Relaxed crystal structures

Th2Zn (I4/mcm), relaxed in PBE:
{"group": "I4/mcm", "cell": {"a": 7.629, "c": 5.574}, "sites": [["Th", "8h", 0.1582, 0.6582, 0], ["Zn", "4a", 0, 0, 0.25]]}

La2Si (I4/mcm), relaxed in PBE:
{"group": "I4/mcm", "cell": {"a": 7.426, "c": 6.519}, "sites": [["La", "8h", 0.17, 0.67, 0], ["Si", "4a", 0, 0, 0.25]]}

Y2Fe (I4/mcm), no spin, relaxed in PBE:
{"group": "I4/mcm", "cell": {"a": 6.733, "c": 6.176}, "sites": [["Y", "8h", 0.1813, 0.6813, 0], ["Fe", "4a", 0, 0, 0.25]]}

La2Ru (I4/mcm), relaxed in PBE:
{"group": "I4/mcm", "cell": {"a": 7.107, "c": 6.626}, "sites": [["La", "8h", 0.1908, 0.6908, 0], ["Ru", "4a", 0, 0, 0.25]]}
